Relaxed structures: In0.1875Ga0.8125As0.3125Sb0.6875/InAs on InAs(001)

Each layer is strained to the substrate's lattice, and an alloy is one quasirandom cell.

A superlattice of the two layers (As30Ga20In28Sb18), relaxed in r2SCAN:
96
Lattice="8.6069 0 0 0 8.6069 0 0 0 36.2751" pbc="T T T"
In 0.022 0.031 0.743
Ga 4.297 4.309 0.707
Ga 4.283 8.599 0.733
Ga 0.005 4.271 0.763
Sb 6.357 0.018 2.318
Sb 2.188 4.277 2.284
Sb 6.42 4.288 2.257
Sb 2.251 0.021 2.397
Ga 6.328 2.162 3.835
Ga 2.188 6.416 3.822
Ga 6.419 6.447 3.766
Ga 2.288 2.186 3.92
As 4.355 2.147 5.344
Sb 8.568 2.22 5.26
Sb 8.582 6.391 5.262
Sb 4.329 6.459 5.356
Ga 4.414 4.2 6.735
Ga 4.338 0.103 6.822
Ga 8.468 4.304 6.839
In 8.581 0.004 6.932
Sb 2.182 4.222 8.144
As 2.287 0.095 8.244
As 6.391 4.301 8.239
As 6.323 0.001 8.337
Ga 6.404 2.177 9.601
Ga 2.205 2.092 9.663
Ga 6.318 6.432 9.669
In 2.29 6.52 9.726
Sb 8.594 2.204 11.069
Sb 4.324 2.159 11.212
Sb 8.503 6.386 11.169
As 4.418 6.458 11.269
Ga 8.597 4.255 12.711
Ga 4.333 4.397 12.66
Ga 4.366 8.524 12.664
In 8.57 0.035 12.775
Sb 2.185 4.309 14.202
Sb 6.438 4.282 14.247
Sb 2.287 8.601 14.281
Sb 6.336 0.014 14.379
Ga 2.298 2.172 15.795
Ga 2.168 6.434 15.762
Ga 6.447 6.418 15.79
Ga 6.315 2.184 15.866
Sb 0.019 2.157 17.202
As 4.286 2.182 17.291
Sb 4.299 6.42 17.289
Sb 0.012 6.45 17.265
In 4.299 0.083 18.899
In 0.007 0.026 18.979
In 4.295 4.217 18.963
In 0.012 4.278 18.988
As 2.174 0.022 20.469
As 6.436 0.025 20.456
As 2.161 4.28 20.499
As 6.449 4.278 20.477
In 2.151 2.143 22.026
In 6.457 2.146 22.017
In 2.17 6.462 21.977
In 6.438 6.461 21.964
As 4.306 2.15 23.531
As 8.605 2.148 23.53
As 4.307 6.456 23.511
As 8.604 6.458 23.475
In 4.304 4.308 25.037
In 8.606 4.317 25.022
In 4.304 8.602 25.038
In 8.605 8.592 25.024
As 2.147 4.308 26.548
As 6.459 4.308 26.548
As 2.146 8.602 26.543
As 6.46 8.602 26.544
In 2.147 2.148 28.061
In 6.458 2.148 28.059
In 2.146 6.458 28.067
In 6.459 6.459 28.066
As 4.304 2.138 29.574
As 8.604 2.149 29.582
As 4.304 6.47 29.571
As 8.604 6.458 29.589
In 8.603 0.002 31.109
In 4.306 4.308 31.061
In 8.601 4.301 31.099
In 4.304 8.602 31.117
As 2.169 4.306 32.58
As 6.434 4.307 32.598
As 2.145 8.604 32.632
As 6.459 8.603 32.642
In 2.177 2.175 34.114
In 6.425 2.171 34.131
In 2.152 6.432 34.127
In 6.451 6.435 34.147
As 0.006 2.261 35.598
As 4.293 2.146 35.687
As 0.008 6.347 35.661
As 4.291 6.46 35.677
